Relaxed structures: In0.3125Ga0.6875As/Al0.875Ga0.125As0.625Sb0.375 on GaAs(001)

Each layer is strained to the substrate's lattice, and an alloy is one quasirandom cell.

A superlattice of the two layers (Al20As39Ga19In9Sb9), relaxed in r2SCAN:
96
Lattice="7.9917 0 0 0 7.9917 0 0 0 35.8503" pbc="T T T"
Ga 3.964 4.007 0.724
In 0.029 3.938 0.777
In 3.966 7.981 0.797
In 0.034 0.026 0.863
As 5.887 4.068 2.226
As 2.098 3.98 2.352
As 5.977 7.913 2.383
As 2.019 0.017 2.502
In 5.962 2.036 3.829
Ga 2.012 5.962 3.82
Ga 5.979 5.953 3.766
Ga 2.034 2.029 3.864
As 4.021 5.979 5.226
As 7.966 5.966 5.204
As 0.081 2.013 5.327
As 3.915 2.005 5.384
Ga 4.002 4.038 6.701
Ga 7.985 4.027 6.689
Ga 4.001 7.944 6.689
Ga 7.984 7.952 6.679
As 5.992 4 8.119
As 1.997 4.097 8.053
As 2.007 7.886 8.072
As 5.978 7.991 8.14
In 2.019 2.012 9.568
Ga 5.97 2.02 9.566
Ga 2.016 5.974 9.553
Ga 5.976 5.977 9.557
As 0.013 5.978 10.904
As 7.892 2.007 11.03
As 3.982 5.905 11.001
As 4.09 2.109 11.124
In 0.008 4.039 12.612
Ga 3.998 4.049 12.609
In 0.009 7.943 12.567
In 3.994 7.964 12.572
As 5.905 4.125 14.122
As 1.999 0.002 14.211
As 2.091 4.006 14.175
As 6 7.875 14.162
Ga 2.011 1.993 15.603
In 5.997 2.003 15.599
Ga 2.021 6.01 15.617
Ga 5.975 6.006 15.66
As 0.013 6.028 17.048
As 3.908 1.947 17.113
As 0.101 1.973 17.122
As 3.987 6.041 17.089
Al 0.035 4.019 18.416
Al 3.965 3.987 18.392
Al 3.98 0.009 18.591
Al 0.021 7.979 18.58
As 2.006 0.011 20.039
As 5.991 0.023 20.009
Sb 5.983 3.985 20.001
Sb 2.013 4 20.067
Al 2.099 6.11 21.545
Ga 5.923 6.086 21.499
Al 1.998 1.898 21.59
Ga 5.996 1.92 21.565
As 4.002 1.97 22.997
As 7.989 1.96 23.007
As 4.016 6.025 23.022
Sb 7.985 6.011 23.055
Al 4.009 0.012 24.444
Al 4.003 3.985 24.41
Al 7.986 3.864 24.53
Al 7.982 0.113 24.568
As 2.037 0.039 25.89
As 5.956 0.041 25.908
As 2.034 3.953 25.902
As 5.957 3.951 25.91
Al 2.003 6.01 27.257
Al 5.991 6.006 27.26
Al 2.095 1.975 27.374
Al 5.891 1.979 27.378
As 3.995 1.919 28.883
Sb 7.986 1.947 28.925
Sb 3.998 6.029 28.914
Sb 0 6.076 28.917
Al 3.997 3.851 30.308
Al 4.002 0.108 30.528
Al 0 4.014 30.454
Al 7.981 0.018 30.695
As 2.061 0.068 32.028
Sb 2.051 3.95 32
Sb 5.941 3.965 32.015
As 5.925 0.052 32.064
Al 2.153 6.092 33.443
Ga 5.833 6.072 33.505
Al 2.014 1.922 33.627
Ga 5.966 1.941 33.633
Sb 0.016 6.021 34.882
As 0.001 1.942 34.986
As 3.982 2.054 35.084
As 3.954 5.943 35.052
